Relaxed surfaces of FeAl3O6 (R3)

Miller indices refer to the conventional cell with roughly a = 4.8 Å, c = 13.1 Å. A slab's termination, or an adsorbate's site, needn't be the most stable one. Unless it was free, the lattice is the bulk crystal's, which may come from another functional.

A (0001) slab (9 Al, 3 Fe and 18 O atoms, net moment 15 μB), relaxed in r2SCAN+U with the first 10 atoms held:
30
Lattice="4.8448 0 0 -2.4224 4.1957 0 0 0 26.6957" pbc="T T F"
Fe 0 2.797 11.458
O 1.44 0.091 12.218
O 4.046 1.202 12.218
O 1.781 2.903 12.218
Al 2.422 1.399 13.111
Al 0 0 13.547
O 3.161 0.072 14.36
O 0.904 1.422 14.36
O 3.201 2.702 14.36
Al 0 2.797 15.238
Fe 0 0 7.489
O 1.771 0.033 7.852
O 3.93 1.517 7.852
O 1.566 2.645 7.852
Al 0 2.797 8.773
Al 2.422 1.399 8.991
O 0.754 1.462 9.977
O -1.533 2.812 9.977
O 0.779 4.118 9.977
Al 0 0 10.836
Fe 2.422 1.399 15.787
O -0.665 1.489 16.642
O 1.466 2.875 16.642
O -0.8 4.027 16.642
Al 0 0 17.658
Al 0 2.797 17.905
O 0.733 1.364 18.775
O -1.608 2.879 18.775
O 0.875 4.149 18.775
Al 2.422 1.399 18.926

A (01-12) slab (9 Al, 3 Fe and 18 O atoms, net moment 15 μB), relaxed in r2SCAN+U with the first 10 atoms held:
30
Lattice="4.8448 0 0 0 5.2034 0 0 0 23.433" pbc="T T F"
O 3.201 1.173 10.608
O 4.046 3.763 10.721
Al 0 1.964 10.999
Al 2.422 4.622 11.035
O 0.904 0.485 11.687
O 1.44 3.166 11.658
Al 0 4.238 12.449
Fe 2.422 1.724 12.505
O 4.204 2.423 12.825
O 3.161 4.963 12.825
O 1.566 0.724 7.212
O 0.803 3.324 7.16
Al 0.119 1.687 7.6
Al 2.26 4.262 7.582
O 3.831 0.225 8.006
O 3.332 2.749 8.051
Al 2.423 1.295 8.853
Fe 4.804 3.988 8.91
O 0.741 1.981 9.337
O 1.775 4.651 9.335
O 0.78 4.141 14.138
O 1.591 1.503 14.208
Al 4.809 2.347 14.595
Al 2.453 4.896 14.559
O 3.849 0.899 15.292
O 3.315 3.412 15.3
Al 2.292 1.944 15.843
Fe 0.152 4.59 16.023
O 0.775 2.786 16.302
O 1.746 0.257 16.355

A (2-1-13) slab (15 Al, 5 Fe and 30 O atoms, net moment 25 μB), relaxed in r2SCAN+U with the first 15 atoms held:
50
Lattice="5.2034 0 0 2.2554 8.0826 0 0 0 24.4497" pbc="T T F"
O 4.995 5.965 10.297
O 4.27 3.14 10.407
Fe 1.032 2.616 11.018
Al 6.475 5.453 11.311
O 3.071 4.857 11.911
Al 3.546 0.463 12.128
O 3.985 7.804 12.071
O 2.474 2.104 12.21
Al 3.93 3.259 12.339
O 4.995 1.609 12.418
O 5.683 4.147 12.382
O 6.525 6.867 12.527
Fe 3.287 6.343 13.138
Al 1.271 1.097 13.432
O 3.071 0.501 14.032
O 6.171 5.519 7.632
O 4.821 0.476 7.797
Al 4.516 5.874 7.771
O 2.687 2.279 8.023
O 5.522 2.807 7.954
Al 1.273 1.195 8.07
O 4.346 7.551 8.14
Al 1.718 3.894 8.191
O 3.376 4.75 8.234
Al 4.193 1.957 8.916
Fe 6.479 7.198 8.861
O 0.931 1.111 9.853
O 1.731 4.108 10.003
Al 3.526 4.805 10.108
O 2.537 6.492 10.1
O 3.472 0.426 10.208
Al 4.018 7.626 10.27
O 3.966 3.426 14.231
Al 5.734 4.163 14.218
O 4.72 5.821 14.372
Al 6.184 6.988 14.405
O 2.725 7.86 14.449
O 1.995 5.31 14.496
O 1.236 2.519 14.578
Al 3.363 4.672 15.542
Fe 3.346 1.808 15.561
O 5.268 4.195 16.312
O 6.35 7.144 16.265
Al 2.83 7.952 16.284
Al 1.044 2.566 16.402
O 1.967 0.942 16.637
O 4.849 1.47 16.624
O 2.612 3.439 16.579
O 3.501 6.242 16.746
Fe 5.286 5.916 16.988

A (01-15) slab (15 Al, 5 Fe and 30 O atoms, net moment 25 μB), relaxed in r2SCAN+U with the first 20 atoms held:
50
Lattice="4.8448 0 0 2.4224 8.2554 0 0 0 25.1052" pbc="T T F"
O 1.781 3.002 10.441
O 3.327 6.44 10.813
Al 2.422 8.072 10.825
Al 2.422 4.804 10.88
O 4.046 1.561 11.345
O 5.584 5.297 11.53
O 1.44 0.621 11.936
Al 2.422 2.203 11.997
Fe 4.845 7.21 12.083
O 3.201 3.97 12.363
O 6.626 7.704 12.671
O 0.904 2.886 13.043
Al 4.845 1.25 13.11
Al 4.845 4.518 13.055
O 4.046 6.263 13.575
O 3.161 1.743 13.76
O 6.285 5.322 14.165
Al 2.422 6.904 14.227
Fe 2.422 3.656 14.313
O 0.779 0.416 14.592
O 2.739 4.416 6.982
O 6.407 7.861 7.361
Fe 2.458 6.084 7.589
Al 4.688 1.135 7.825
O 5.542 2.653 7.921
O 4.186 6.646 8.234
Al 2.281 3.434 8.382
O 3.142 1.719 8.482
Al 4.895 8.24 8.673
O 1.575 5.137 9.133
O 0.755 0.561 9.311
O 3.831 4.192 9.682
Al 4.812 5.753 9.712
Fe 4.866 2.618 9.883
O 5.645 7.531 10.16
O 4.209 4.102 14.895
Al 2.371 0.827 15.209
Al 4.84 5.987 15.338
O 5.781 7.579 15.313
O 1.788 2.746 15.831
O 3.172 6.373 16
Al 5.05 3.454 16.319
O 5.519 5.094 16.8
O 4.329 1.972 16.94
Fe 2.625 8.252 16.937
O 2.006 0.739 17.118
Al 2.683 2.357 17.409
Al 2.277 5.554 17.458
O 2.824 3.971 17.988
O 2.183 7.105 18.251
